Relaxed surfaces of MgPd2 (Pnma)

Miller indices refer to the conventional cell with roughly a = 5.5 Å, b = 4.1 Å, c = 8.1 Å. A slab's termination, or an adsorbate's site, needn't be the most stable one. Unless it was free, the lattice is the bulk crystal's, which may come from another functional.

A (010) slab with O added as an adsorbate (8 Mg, 1 O and 16 Pd atoms), relaxed in RPBE with the first 12 atoms held:
25
Lattice="5.5833 0 0 0 8.2783 0 0 0 20.6578" pbc="T T F"
Mg 1.05 0.815 5.854
Mg 3.842 3.325 5.854
Pd 3.827 0.484 5.969
Pd 1.035 3.655 5.969
Pd 3.04 6.001 5.98
Pd 0.248 6.416 5.98
Pd 5.282 1.981 7.919
Pd 2.49 2.158 7.919
Pd 4.668 4.752 8.008
Pd 1.876 7.665 8.008
Mg 1.821 4.973 8.108
Mg 4.612 7.444 8.108
Mg 3.748 3.275 10.045
Pd 3.728 0.562 10.143
Mg 1.013 0.848 10.077
Pd 0.923 3.602 10.192
Pd 3.076 6.057 10.154
Pd 0.279 6.392 10.307
Pd 5.238 1.869 12.114
Pd 4.635 4.579 12.126
Pd 2.459 2.26 12.159
Mg 1.796 5.022 12.453
Mg 4.2 7.481 12.488
Pd 1.294 7.955 12.465
O 2.683 6.551 13.269

A (010) slab with O added as an adsorbate (8 Mg, 1 O and 16 Pd atoms), relaxed in RPBE with the first 12 atoms held:
25
Lattice="5.5833 0 0 0 8.2783 0 0 0 20.6578" pbc="T T F"
Mg 1.05 0.815 5.854
Mg 3.842 3.325 5.854
Pd 3.827 0.484 5.969
Pd 1.035 3.655 5.969
Pd 3.04 6.001 5.98
Pd 0.248 6.416 5.98
Pd 5.282 1.981 7.919
Pd 2.49 2.158 7.919
Pd 4.668 4.752 8.008
Pd 1.876 7.665 8.008
Mg 1.821 4.973 8.108
Mg 4.612 7.444 8.108
Pd 0.946 3.423 10.006
Pd 3.74 0.648 10.149
Mg 3.758 3.392 10.134
Pd 3.112 6.137 10.094
Pd 0.292 6.245 10.243
Mg 1.006 0.726 10.296
Pd 2.481 2.252 12.263
Pd 5.199 2.512 12.278
Mg 1.362 4.77 12.308
Pd 4.09 4.987 12.342
Pd 2.259 7.345 12.332
O 0.775 0.692 12.404
Mg 4.866 7.654 12.389

A (010) slab (8 Mg and 16 Pd atoms), relaxed in RPBE with the first 12 atoms held:
24
Lattice="5.5833 0 0 0 8.2783 0 0 0 20.6578" pbc="T T F"
Mg 1.05 0.815 5.854
Mg 3.842 3.325 5.854
Pd 3.827 0.484 5.969
Pd 1.035 3.655 5.969
Pd 3.04 6.001 5.98
Pd 0.248 6.416 5.98
Pd 5.282 1.981 7.919
Pd 2.49 2.158 7.919
Pd 4.668 4.752 8.008
Pd 1.876 7.665 8.008
Mg 1.821 4.973 8.108
Mg 4.612 7.444 8.108
Mg 3.761 3.306 10.049
Pd 3.702 0.616 10.141
Mg 0.968 0.831 10.052
Pd 0.913 3.521 10.141
Pd 3.103 6.117 10.229
Pd 0.313 6.302 10.233
Pd 5.323 1.856 12.169
Pd 2.533 2.283 12.169
Pd 4.573 4.627 12.175
Pd 1.773 7.795 12.186
Mg 1.764 4.955 12.283
Mg 4.551 7.462 12.285

A (010) slab with CO added as an adsorbate (1 C, 8 Mg, 1 O and 16 Pd atoms), relaxed in RPBE with the first 12 atoms held:
26
Lattice="5.5833 0 0 0 8.2783 0 0 0 20.6578" pbc="T T F"
Mg 1.05 0.815 5.854
Mg 3.842 3.325 5.854
Pd 3.827 0.484 5.969
Pd 1.035 3.655 5.969
Pd 3.04 6.001 5.98
Pd 0.248 6.416 5.98
Pd 5.282 1.981 7.919
Pd 2.49 2.158 7.919
Pd 4.668 4.752 8.008
Pd 1.876 7.665 8.008
Mg 1.821 4.973 8.108
Mg 4.612 7.444 8.108
Mg 0.994 0.819 10.041
Mg 3.746 3.303 10.024
Pd 3.753 0.621 10.136
Pd 0.916 3.504 10.125
Pd 3.066 6.143 10.267
Pd 0.289 6.291 10.257
Pd 4.544 4.562 12.146
Pd 1.722 7.811 12.242
Pd 5.502 1.823 12.324
Pd 2.702 2.204 12.335
Mg 1.743 4.892 12.288
Mg 4.5 7.447 12.298
C 1.395 1.096 13.618
O 1.402 1.122 14.809

A (010) slab with CO added as an adsorbate (1 C, 8 Mg, 1 O and 16 Pd atoms), relaxed in RPBE with the first 12 atoms held:
26
Lattice="5.5833 0 0 0 8.2783 0 0 0 20.6578" pbc="T T F"
Mg 1.05 0.815 5.854
Mg 3.842 3.325 5.854
Pd 3.827 0.484 5.969
Pd 1.035 3.655 5.969
Pd 3.04 6.001 5.98
Pd 0.248 6.416 5.98
Pd 5.282 1.981 7.919
Pd 2.49 2.158 7.919
Pd 4.668 4.752 8.008
Pd 1.876 7.665 8.008
Mg 1.821 4.973 8.108
Mg 4.612 7.444 8.108
Mg 3.745 3.299 10.047
Pd 3.698 0.603 10.135
Mg 0.981 0.815 10.083
Pd 0.9 3.528 10.119
Pd 3.078 6.146 10.246
Pd 0.31 6.337 10.251
Pd 5.296 1.893 12.144
Pd 4.549 4.637 12.147
Pd 2.498 2.261 12.151
Mg 1.738 4.898 12.293
Mg 4.514 7.473 12.299
Pd 1.745 7.676 12.405
C 1.709 7.97 14.299
O 1.678 8.162 15.441
